Relaxed structures from a DFT study of a neutral As atom on Si's site in Br-covered Si(001)-2×1

They can include metastable forms and reference structures, such as a clean host or a free molecule. Learned potentials proposed many of the starting structures, and made any amorphous part.

A slab (AsBr16H32Si223, net moment 1 μB), relaxed in r2SCAN+rVV10 with the first 64 atoms held:
272
Lattice="15.3748 0 0 0 15.3748 0 0 0 32.5" pbc="T T F"
H 1.133 1.922 6
H 2.711 1.922 6
H 4.977 1.922 6
H 6.554 1.922 6
H 8.82 1.922 6
H 10.398 1.922 6
H 12.664 1.922 6
H 14.242 1.922 6
H 1.133 5.766 6
H 2.711 5.766 6
H 4.977 5.766 6
H 6.554 5.766 6
H 8.82 5.766 6
H 10.398 5.766 6
H 12.664 5.766 6
H 14.242 5.766 6
H 1.133 9.609 6
H 2.711 9.609 6
H 4.977 9.609 6
H 6.554 9.609 6
H 8.82 9.609 6
H 10.398 9.609 6
H 12.664 9.609 6
H 14.242 9.609 6
H 1.133 13.453 6
H 2.711 13.453 6
H 4.977 13.453 6
H 6.554 13.453 6
H 8.82 13.453 6
H 10.398 13.453 6
H 12.664 13.453 6
H 14.242 13.453 6
Si 0 1.922 6.968
Si 3.844 1.922 6.968
Si 7.687 1.922 6.968
Si 11.531 1.922 6.968
Si 0 5.766 6.968
Si 3.844 5.766 6.968
Si 7.687 5.766 6.968
Si 11.531 5.766 6.968
Si 0 9.609 6.968
Si 3.844 9.609 6.968
Si 7.687 9.609 6.968
Si 11.531 9.609 6.968
Si 0 13.453 6.968
Si 3.844 13.453 6.968
Si 7.687 13.453 6.968
Si 11.531 13.453 6.968
Si 0 0 8.327
Si 3.844 0 8.327
Si 7.687 0 8.327
Si 11.531 0 8.327
Si 0 3.844 8.327
Si 3.844 3.844 8.327
Si 7.687 3.844 8.327
Si 11.531 3.844 8.327
Si 0 7.687 8.327
Si 3.844 7.687 8.327
Si 7.687 7.687 8.327
Si 11.531 7.687 8.327
Si 0 11.531 8.327
Si 3.844 11.531 8.327
Si 7.687 11.531 8.327
Si 11.531 11.531 8.327
Si 1.922 0 9.681
Si 5.766 0 9.687
Si 9.609 0 9.681
Si 13.453 0 9.687
Si 1.922 3.844 9.681
Si 5.766 3.844 9.687
Si 9.609 3.844 9.681
Si 13.453 3.843 9.687
Si 1.922 7.688 9.681
Si 5.765 7.688 9.687
Si 9.609 7.687 9.681
Si 13.453 7.688 9.687
Si 1.922 11.531 9.681
Si 5.766 11.531 9.687
Si 9.609 11.531 9.681
Si 13.453 11.531 9.687
Si 1.922 1.922 11.037
Si 5.766 1.922 11.048
Si 9.609 1.922 11.038
Si 13.453 1.922 11.048
Si 1.922 5.766 11.037
Si 5.765 5.766 11.047
Si 9.609 5.766 11.037
Si 13.453 5.765 11.048
Si 1.922 9.61 11.038
Si 5.765 9.609 11.048
Si 9.609 9.609 11.038
Si 13.453 9.609 11.048
Si 1.922 13.453 11.037
Si 5.766 13.453 11.048
Si 9.609 13.453 11.038
Si 13.453 13.453 11.048
Si 0.007 1.921 12.401
Si 3.838 1.922 12.402
Si 7.694 1.922 12.402
Si 11.525 1.922 12.402
Si 0.006 5.765 12.402
Si 3.838 5.766 12.402
Si 7.693 5.766 12.401
Si 11.526 5.765 12.401
Si 0.006 9.609 12.402
Si 3.837 9.61 12.401
Si 7.694 9.609 12.402
Si 11.525 9.609 12.402
Si 0.006 13.452 12.401
Si 3.838 13.453 12.401
Si 7.693 13.453 12.402
Si 11.525 13.453 12.402
Si 0.01 -0.001 13.76
Si 3.835 0 13.761
Si 7.697 0 13.761
Si 11.522 0 13.761
Si 0.01 3.843 13.76
Si 3.834 3.844 13.76
Si 7.697 3.844 13.759
Si 11.522 3.844 13.76
Si 0.01 7.687 13.76
Si 3.834 7.688 13.76
Si 7.697 7.687 13.76
Si 11.522 7.687 13.76
Si 0.009 11.531 13.761
Si 3.834 11.532 13.76
Si 7.697 11.531 13.761
Si 11.521 11.531 13.761
Si 1.922 0 15.138
Si 5.767 0 15.1
Si 9.609 0 15.14
Si 13.454 -0.001 15.099
Si 1.922 3.844 15.139
Si 5.765 3.844 15.098
Si 9.609 3.843 15.138
Si 13.453 3.843 15.098
Si 1.922 7.687 15.139
Si 5.766 7.688 15.098
Si 9.609 7.688 15.138
Si 13.453 7.687 15.098
Si 1.922 11.531 15.138
Si 5.765 11.532 15.099
Si 9.609 11.531 15.14
Si 13.452 11.531 15.1
Si 5.763 5.766 16.448
Si 13.455 5.765 16.448
Si 1.922 1.921 16.506
Si 5.765 1.923 16.45
Si 9.61 1.923 16.507
Si 13.454 1.921 16.45
Si 1.922 5.765 16.506
Si 9.609 5.766 16.505
Si 1.922 9.61 16.506
Si 5.764 9.61 16.45
Si 9.609 9.608 16.507
Si 13.453 9.608 16.45
Si 1.922 13.453 16.505
Si 5.765 13.453 16.451
Si 9.609 13.453 16.51
Si 13.453 13.453 16.451
Si 3.873 1.921 17.837
Si 7.661 1.918 17.839
Si 11.559 1.918 17.838
Si 15.347 1.919 17.836
Si 3.875 5.766 17.838
Si 7.655 5.766 17.833
Si 11.564 5.766 17.833
Si 15.344 5.765 17.837
Si 3.872 9.612 17.837
Si 7.66 9.613 17.838
Si 11.558 9.613 17.839
Si 15.345 9.61 17.837
Si 3.874 13.453 17.836
Si 7.655 13.453 17.838
Si 11.563 13.453 17.838
Si 15.345 13.452 17.836
Si 3.887 0 19.196
Si 11.577 -0.001 19.199
Si 3.886 3.844 19.195
Si 7.631 3.846 19.192
Si 11.593 3.846 19.19
Si 15.334 3.842 19.194
Si 3.885 7.689 19.194
Si 7.626 7.685 19.189
Si 11.588 7.685 19.192
Si 15.332 7.687 19.195
Si 3.888 11.533 19.196
Si 7.642 11.532 19.199
Si 11.577 11.533 19.2
Si 15.332 11.532 19.196
Si 7.641 15.373 19.199
Si 15.331 15.372 19.196
Si 9.614 3.769 20.422
Si 9.605 7.762 20.421
Si 1.921 -0.001 20.462
Si 1.923 3.842 20.463
Si 1.92 7.689 20.463
Si 1.923 11.532 20.462
Si 9.61 11.538 20.461
Si 9.608 15.367 20.461
Si 5.76 3.839 20.645
Si 13.458 3.84 20.644
Si 5.76 7.691 20.644
Si 13.459 7.691 20.644
Si 5.762 11.537 20.644
Si 13.455 11.536 20.645
Si 5.763 15.37 20.645
Si 13.457 15.369 20.644
Si 1.922 1.92 21.789
Si 9.611 1.902 21.8
Si 1.922 5.766 21.788
As 9.609 5.765 21.763
Si 1.922 9.611 21.788
Si 9.607 9.629 21.8
Si 1.922 13.453 21.79
Si 9.609 13.453 21.796
Si 5.761 1.917 22.037
Si 13.459 1.917 22.036
Si 5.761 5.766 22.023
Si 13.458 5.765 22.023
Si 5.76 9.614 22.036
Si 13.458 9.614 22.037
Si 5.764 13.453 22.042
Si 13.455 13.452 22.042
Si 0.099 1.92 23.28
Si 3.745 1.919 23.28
Si 7.78 1.909 23.274
Si 11.441 1.907 23.274
Si 0.095 5.767 23.283
Si 3.749 5.764 23.283
Si 7.753 5.769 23.313
Si 11.465 5.762 23.313
Si 0.098 9.612 23.28
Si 3.745 9.611 23.279
Si 7.777 9.624 23.275
Si 11.439 9.623 23.273
Si 0.097 13.454 23.281
Si 3.747 13.452 23.28
Si 7.782 13.455 23.281
Si 11.437 13.451 23.28
Si 0.716 -0.001 24.491
Si 0.715 3.842 24.489
Si 3.129 3.841 24.489
Si 8.412 3.821 24.469
Si 10.812 3.818 24.472
Si 0.715 7.69 24.489
Si 3.129 7.689 24.489
Si 8.408 7.713 24.472
Si 10.807 7.71 24.468
Si 0.717 11.533 24.491
Si 3.128 11.532 24.491
Si 8.403 11.537 24.489
Si 10.813 11.535 24.488
Si 3.127 15.373 24.491
Si 8.406 15.371 24.488
Si 10.816 15.369 24.489
Br 3.861 -0.001 26.588
Br 7.668 0.011 26.584
Br 11.549 0.004 26.586
Br 15.354 0.002 26.587
Br 3.863 3.842 26.586
Br 15.364 3.844 26.589
Br 7.667 3.862 26.56
Br 11.559 3.857 26.563
Br 3.857 7.687 26.588
Br 7.661 7.673 26.563
Br 11.554 7.667 26.559
Br 15.358 7.69 26.587
Br 3.866 11.53 26.586
Br 7.672 11.527 26.587
Br 11.553 11.519 26.583
Br 15.359 11.532 26.589

A slab (AsBr16H32Si223, net moment 0.8 μB), relaxed in r2SCAN+rVV10 with the first 64 atoms held:
272
Lattice="15.3748 0 0 0 15.3748 0 0 0 32.5" pbc="T T F"
H 1.133 1.922 6
H 2.711 1.922 6
H 4.977 1.922 6
H 6.554 1.922 6
H 8.82 1.922 6
H 10.398 1.922 6
H 12.664 1.922 6
H 14.242 1.922 6
H 1.133 5.766 6
H 2.711 5.766 6
H 4.977 5.766 6
H 6.554 5.766 6
H 8.82 5.766 6
H 10.398 5.766 6
H 12.664 5.766 6
H 14.242 5.766 6
H 1.133 9.609 6
H 2.711 9.609 6
H 4.977 9.609 6
H 6.554 9.609 6
H 8.82 9.609 6
H 10.398 9.609 6
H 12.664 9.609 6
H 14.242 9.609 6
H 1.133 13.453 6
H 2.711 13.453 6
H 4.977 13.453 6
H 6.554 13.453 6
H 8.82 13.453 6
H 10.398 13.453 6
H 12.664 13.453 6
H 14.242 13.453 6
Si 0 1.922 6.968
Si 3.844 1.922 6.968
Si 7.687 1.922 6.968
Si 11.531 1.922 6.968
Si 0 5.766 6.968
Si 3.844 5.766 6.968
Si 7.687 5.766 6.968
Si 11.531 5.766 6.968
Si 0 9.609 6.968
Si 3.844 9.609 6.968
Si 7.687 9.609 6.968
Si 11.531 9.609 6.968
Si 0 13.453 6.968
Si 3.844 13.453 6.968
Si 7.687 13.453 6.968
Si 11.531 13.453 6.968
Si 0 0 8.327
Si 3.844 0 8.327
Si 7.687 0 8.327
Si 11.531 0 8.327
Si 0 3.844 8.327
Si 3.844 3.844 8.327
Si 7.687 3.844 8.327
Si 11.531 3.844 8.327
Si 0 7.687 8.327
Si 3.844 7.687 8.327
Si 7.687 7.687 8.327
Si 11.531 7.687 8.327
Si 0 11.531 8.327
Si 3.844 11.531 8.327
Si 7.687 11.531 8.327
Si 11.531 11.531 8.327
Si 1.921 0 9.681
Si 5.766 0 9.686
Si 9.61 0 9.681
Si 13.453 0 9.686
Si 1.922 3.844 9.681
Si 5.766 3.843 9.687
Si 9.609 3.843 9.681
Si 13.453 3.844 9.687
Si 1.922 7.687 9.681
Si 5.766 7.687 9.687
Si 9.609 7.687 9.681
Si 13.453 7.687 9.687
Si 1.922 11.532 9.681
Si 5.766 11.532 9.687
Si 9.609 11.531 9.681
Si 13.453 11.531 9.687
Si 1.921 1.922 11.038
Si 5.766 1.921 11.048
Si 9.61 1.921 11.038
Si 13.453 1.922 11.047
Si 1.921 5.765 11.038
Si 5.766 5.765 11.048
Si 9.61 5.766 11.038
Si 13.453 5.766 11.049
Si 1.921 9.609 11.038
Si 5.765 9.61 11.048
Si 9.61 9.609 11.038
Si 13.453 9.609 11.049
Si 1.921 13.453 11.038
Si 5.765 13.454 11.048
Si 9.61 13.453 11.038
Si 13.453 13.453 11.047
Si 0.005 1.922 12.402
Si 3.837 1.921 12.401
Si 7.694 1.921 12.402
Si 11.526 1.922 12.402
Si 0.006 5.765 12.403
Si 3.838 5.765 12.401
Si 7.694 5.765 12.401
Si 11.525 5.766 12.403
Si 0.006 9.609 12.403
Si 3.837 9.61 12.401
Si 7.694 9.61 12.401
Si 11.525 9.609 12.403
Si 0.005 13.453 12.402
Si 3.837 13.454 12.401
Si 7.694 13.454 12.401
Si 11.526 13.453 12.402
Si 0.009 0 13.761
Si 3.834 0 13.76
Si 7.697 0 13.761
Si 11.522 0 13.76
Si 0.009 3.844 13.761
Si 3.833 3.843 13.758
Si 7.699 3.843 13.759
Si 11.522 3.844 13.76
Si 0.01 7.687 13.761
Si 3.833 7.688 13.758
Si 7.698 7.687 13.758
Si 11.522 7.688 13.761
Si 0.009 11.531 13.76
Si 3.832 11.532 13.759
Si 7.698 11.532 13.758
Si 11.522 11.531 13.761
Si 1.921 0 15.14
Si 5.765 0 15.098
Si 9.61 0 15.14
Si 13.453 0 15.1
Si 1.923 3.842 15.139
Si 5.766 3.839 15.095
Si 9.61 3.842 15.14
Si 13.453 3.843 15.101
Si 1.923 7.687 15.141
Si 5.766 7.687 15.095
Si 9.608 7.687 15.141
Si 13.453 7.687 15.101
Si 1.921 11.533 15.14
Si 5.765 11.536 15.095
Si 9.608 11.533 15.139
Si 13.453 11.531 15.101
Si 5.766 5.762 16.442
Si 5.766 9.613 16.442
Si 1.921 1.921 16.51
Si 5.766 1.922 16.451
Si 9.611 1.92 16.51
Si 13.453 1.922 16.452
Si 1.918 5.767 16.51
Si 9.614 5.766 16.509
Si 13.453 5.765 16.452
Si 1.917 9.608 16.509
Si 9.613 9.608 16.51
Si 13.453 9.61 16.453
Si 1.92 13.455 16.51
Si 5.765 13.453 16.451
Si 9.61 13.454 16.51
Si 13.453 13.453 16.452
Si 3.874 1.92 17.838
Si 7.657 1.917 17.837
Si 11.563 1.921 17.841
Si 15.344 1.921 17.84
Si 3.879 5.749 17.831
Si 7.653 5.746 17.829
Si 11.563 5.764 17.843
Si 15.344 5.764 17.843
Si 3.878 9.629 17.829
Si 7.652 9.626 17.831
Si 11.562 9.611 17.843
Si 15.343 9.611 17.843
Si 3.874 13.458 17.837
Si 7.657 13.455 17.838
Si 11.562 13.454 17.84
Si 15.343 13.454 17.841
Si 3.829 7.69 19.147
Si 7.702 7.685 19.147
Si 3.887 0.002 19.2
Si 7.644 -0.001 19.2
Si 11.578 0 19.201
Si 15.328 0 19.201
Si 3.885 3.838 19.2
Si 7.646 3.836 19.198
Si 11.579 3.842 19.201
Si 15.327 3.842 19.201
Si 11.578 7.687 19.198
Si 15.328 7.687 19.198
Si 3.885 11.539 19.198
Si 7.646 11.537 19.2
Si 11.579 11.533 19.201
Si 15.327 11.533 19.201
Si 1.921 0.001 20.465
Si 9.61 -0.001 20.465
Si 1.919 3.841 20.467
Si 9.612 3.84 20.467
Si 1.912 7.689 20.479
Si 9.619 7.686 20.479
Si 1.919 11.535 20.467
Si 9.612 11.533 20.467
Si 5.766 0 20.646
Si 5.767 3.835 20.641
As 5.766 7.688 20.647
Si 5.765 11.54 20.641
Si 13.453 0 20.654
Si 13.453 3.843 20.655
Si 13.453 7.687 20.658
Si 13.453 11.532 20.655
Si 1.921 1.921 21.796
Si 9.611 1.919 21.795
Si 1.917 5.762 21.796
Si 9.615 5.76 21.797
Si 1.916 9.615 21.797
Si 9.614 9.613 21.795
Si 1.92 13.456 21.795
Si 9.61 13.454 21.795
Si 13.454 1.921 22.048
Si 13.454 5.764 22.048
Si 13.452 9.61 22.048
Si 5.764 13.453 22.05
Si 13.453 13.454 22.048
Si 5.767 1.922 22.05
Si 5.766 5.708 22.093
Si 5.765 9.667 22.093
Si 0.097 1.922 23.287
Si 3.747 1.92 23.284
Si 7.785 1.921 23.285
Si 11.435 1.919 23.286
Si 0.096 5.767 23.291
Si 3.732 5.769 23.293
Si 7.801 5.769 23.294
Si 11.437 5.763 23.291
Si 0.094 9.611 23.291
Si 3.73 9.606 23.294
Si 7.799 9.605 23.293
Si 11.435 9.608 23.29
Si 0.097 13.456 23.287
Si 3.746 13.455 23.285
Si 7.784 13.455 23.284
Si 11.434 13.453 23.286
Si 0.716 0.002 24.499
Si 3.127 0 24.498
Si 8.404 0 24.498
Si 10.816 -0.001 24.499
Si 0.715 3.843 24.501
Si 3.128 3.837 24.498
Si 8.406 3.837 24.5
Si 10.819 3.84 24.5
Si 0.71 7.689 24.504
Si 3.121 7.688 24.509
Si 8.411 7.687 24.509
Si 10.821 7.686 24.504
Si 0.713 11.535 24.5
Si 3.126 11.538 24.5
Si 8.403 11.538 24.498
Si 10.816 11.531 24.5
Br 3.865 -0.001 26.593
Br 7.668 0.001 26.594
Br 15.358 0.003 26.597
Br 3.867 3.847 26.592
Br 7.667 3.848 26.594
Br 11.55 3.84 26.598
Br 15.361 3.848 26.6
Br 3.866 7.686 26.6
Br 7.666 7.688 26.601
Br 11.553 7.684 26.601
Br 15.353 7.691 26.602
Br 3.864 11.527 26.594
Br 7.664 11.527 26.592
Br 11.546 11.527 26.598
Br 15.357 11.534 26.599
Br 11.55 15.371 26.596

A slab (AsBr16H32Si223, net moment 0.7 μB), relaxed in r2SCAN+rVV10 with the first 64 atoms held:
272
Lattice="15.3748 0 0 0 15.3748 0 0 0 32.5" pbc="T T F"
H 1.133 1.922 6
H 2.711 1.922 6
H 4.977 1.922 6
H 6.554 1.922 6
H 8.82 1.922 6
H 10.398 1.922 6
H 12.664 1.922 6
H 14.242 1.922 6
H 1.133 5.766 6
H 2.711 5.766 6
H 4.977 5.766 6
H 6.554 5.766 6
H 8.82 5.766 6
H 10.398 5.766 6
H 12.664 5.766 6
H 14.242 5.766 6
H 1.133 9.609 6
H 2.711 9.609 6
H 4.977 9.609 6
H 6.554 9.609 6
H 8.82 9.609 6
H 10.398 9.609 6
H 12.664 9.609 6
H 14.242 9.609 6
H 1.133 13.453 6
H 2.711 13.453 6
H 4.977 13.453 6
H 6.554 13.453 6
H 8.82 13.453 6
H 10.398 13.453 6
H 12.664 13.453 6
H 14.242 13.453 6
Si 0 1.922 6.968
Si 3.844 1.922 6.968
Si 7.687 1.922 6.968
Si 11.531 1.922 6.968
Si 0 5.766 6.968
Si 3.844 5.766 6.968
Si 7.687 5.766 6.968
Si 11.531 5.766 6.968
Si 0 9.609 6.968
Si 3.844 9.609 6.968
Si 7.687 9.609 6.968
Si 11.531 9.609 6.968
Si 0 13.453 6.968
Si 3.844 13.453 6.968
Si 7.687 13.453 6.968
Si 11.531 13.453 6.968
Si 0 0 8.327
Si 3.844 0 8.327
Si 7.687 0 8.327
Si 11.531 0 8.327
Si 0 3.844 8.327
Si 3.844 3.844 8.327
Si 7.687 3.844 8.327
Si 11.531 3.844 8.327
Si 0 7.687 8.327
Si 3.844 7.687 8.327
Si 7.687 7.687 8.327
Si 11.531 7.687 8.327
Si 0 11.531 8.327
Si 3.844 11.531 8.327
Si 7.687 11.531 8.327
Si 11.531 11.531 8.327
Si 1.922 0 9.681
Si 5.765 0 9.686
Si 9.609 0 9.681
Si 13.453 0 9.686
Si 1.922 3.844 9.681
Si 5.765 3.844 9.686
Si 9.609 3.843 9.681
Si 13.453 3.843 9.687
Si 1.922 7.687 9.681
Si 5.766 7.688 9.687
Si 9.609 7.687 9.681
Si 13.453 7.687 9.687
Si 1.922 11.531 9.681
Si 5.765 11.532 9.687
Si 9.609 11.532 9.681
Si 13.453 11.531 9.686
Si 1.922 1.922 11.038
Si 5.765 1.922 11.048
Si 9.609 1.922 11.038
Si 13.454 1.921 11.048
Si 1.922 5.766 11.038
Si 5.765 5.766 11.048
Si 9.609 5.765 11.037
Si 13.453 5.765 11.048
Si 1.922 9.609 11.038
Si 5.765 9.609 11.048
Si 9.609 9.61 11.037
Si 13.453 9.609 11.048
Si 1.922 13.453 11.038
Si 5.765 13.454 11.048
Si 9.609 13.453 11.038
Si 13.453 13.453 11.048
Si 0.007 1.922 12.403
Si 3.837 1.923 12.403
Si 7.693 1.921 12.402
Si 11.526 1.921 12.401
Si 0.006 5.765 12.402
Si 3.838 5.766 12.402
Si 7.694 5.765 12.401
Si 11.525 5.765 12.401
Si 0.006 9.609 12.402
Si 3.838 9.609 12.402
Si 7.694 9.61 12.401
Si 11.525 9.61 12.401
Si 0.006 13.452 12.403
Si 3.837 13.453 12.403
Si 7.693 13.454 12.401
Si 11.525 13.453 12.402
Si 0.011 0 13.76
Si 3.833 0 13.76
Si 7.697 0 13.76
Si 11.522 0 13.76
Si 0.01 3.844 13.761
Si 3.834 3.845 13.761
Si 7.697 3.843 13.759
Si 11.523 3.843 13.758
Si 0.011 7.687 13.761
Si 3.834 7.687 13.761
Si 7.697 7.688 13.758
Si 11.522 7.687 13.758
Si 0.009 11.53 13.762
Si 3.834 11.531 13.761
Si 7.696 11.532 13.758
Si 11.522 11.532 13.759
Si 1.922 0 15.14
Si 5.765 0 15.098
Si 9.609 0 15.138
Si 13.454 0 15.098
Si 1.922 3.843 15.141
Si 5.767 3.843 15.099
Si 9.61 3.84 15.136
Si 13.452 3.842 15.099
Si 1.922 7.687 15.142
Si 5.767 7.688 15.099
Si 9.609 7.687 15.136
Si 13.452 7.687 15.099
Si 1.922 11.532 15.141
Si 5.766 11.532 15.099
Si 9.609 11.536 15.136
Si 13.451 11.532 15.099
Si 1.922 1.922 16.51
Si 5.764 1.921 16.451
Si 9.61 1.922 16.509
Si 13.455 1.92 16.451
Si 1.923 5.765 16.51
Si 5.763 5.768 16.452
Si 9.61 5.763 16.502
Si 13.458 5.767 16.451
Si 1.921 9.61 16.51
Si 5.761 9.607 16.451
Si 9.609 9.612 16.502
Si 13.456 9.606 16.452
Si 1.922 13.453 16.51
Si 5.764 13.455 16.451
Si 9.609 13.453 16.509
Si 13.455 13.454 16.451
Si 3.874 1.922 17.84
Si 7.656 1.918 17.837
Si 11.563 1.918 17.836
Si 15.345 1.92 17.84
Si 7.663 5.749 17.833
Si 3.875 5.765 17.842
Si 11.558 5.75 17.833
Si 15.346 5.762 17.842
Si 3.873 9.613 17.842
Si 7.661 9.625 17.832
Si 11.556 9.626 17.833
Si 15.344 9.61 17.842
Si 3.874 13.455 17.84
Si 7.656 13.457 17.836
Si 11.563 13.457 17.837
Si 15.345 13.453 17.84
Si 3.888 0.001 19.2
Si 7.64 0 19.199
Si 11.579 0 19.199
Si 15.331 -0.001 19.2
Si 3.887 3.843 19.2
Si 7.636 3.835 19.198
Si 11.584 3.838 19.198
Si 15.333 3.84 19.2
Si 3.888 7.689 19.196
Si 7.584 7.688 19.159
Si 11.635 7.687 19.16
Si 15.331 7.686 19.196
Si 3.886 11.534 19.2
Si 7.635 11.537 19.197
Si 11.583 11.54 19.198
Si 15.331 11.532 19.2
Si 9.61 3.833 20.448
Si 9.609 11.542 20.448
Si 1.922 0 20.467
Si 9.609 0 20.459
Si 1.923 3.842 20.469
Si 1.922 7.687 20.473
As 9.609 7.687 20.462
Si 1.921 11.533 20.469
Si 5.764 0 20.65
Si 13.455 0 20.65
Si 5.762 3.84 20.651
Si 13.457 3.84 20.651
Si 5.755 7.689 20.667
Si 13.464 7.686 20.667
Si 5.762 11.535 20.651
Si 13.457 11.535 20.651
Si 1.923 1.921 21.796
Si 9.61 1.923 21.796
Si 9.61 5.709 21.829
Si 1.922 5.763 21.797
Si 1.922 9.612 21.797
Si 9.609 9.665 21.829
Si 1.921 13.454 21.796
Si 9.608 13.451 21.796
Si 5.763 1.919 22.045
Si 13.457 1.919 22.046
Si 5.757 5.761 22.046
Si 13.462 5.76 22.048
Si 5.757 9.615 22.048
Si 13.463 9.614 22.046
Si 5.762 13.456 22.045
Si 13.456 13.455 22.045
Si 0.098 1.922 23.287
Si 3.747 1.92 23.287
Si 7.782 1.923 23.281
Si 11.437 1.92 23.28
Si 0.102 5.765 23.292
Si 3.743 5.763 23.291
Si 7.77 5.772 23.289
Si 11.449 5.768 23.291
Si 0.101 9.611 23.292
Si 3.743 9.61 23.291
Si 7.77 9.607 23.291
Si 11.449 9.603 23.289
Si 0.097 13.455 23.287
Si 3.746 13.453 23.287
Si 7.781 13.456 23.281
Si 11.437 13.452 23.281
Si 0.716 0.001 24.499
Si 3.128 -0.001 24.499
Si 8.404 0.002 24.493
Si 10.816 -0.001 24.493
Si 0.717 3.841 24.501
Si 3.128 3.84 24.501
Si 8.405 3.842 24.488
Si 10.812 3.839 24.488
Si 0.716 7.688 24.502
Si 3.129 7.687 24.501
Si 8.404 7.689 24.501
Si 10.816 7.686 24.501
Si 0.716 11.535 24.501
Si 3.127 11.534 24.501
Si 8.406 11.536 24.488
Si 10.814 11.533 24.488
Br 3.863 -0.001 26.595
Br 7.671 0.001 26.59
Br 15.358 0.002 26.596
Br 3.862 3.84 26.598
Br 11.551 3.849 26.584
Br 15.356 3.845 26.598
Br 7.665 3.859 26.585
Br 3.864 7.688 26.597
Br 7.672 7.689 26.597
Br 11.549 7.684 26.595
Br 15.357 7.688 26.599
Br 3.862 11.529 26.597
Br 7.667 11.524 26.584
Br 11.554 11.515 26.584
Br 15.357 11.534 26.598
Br 11.55 15.372 26.589
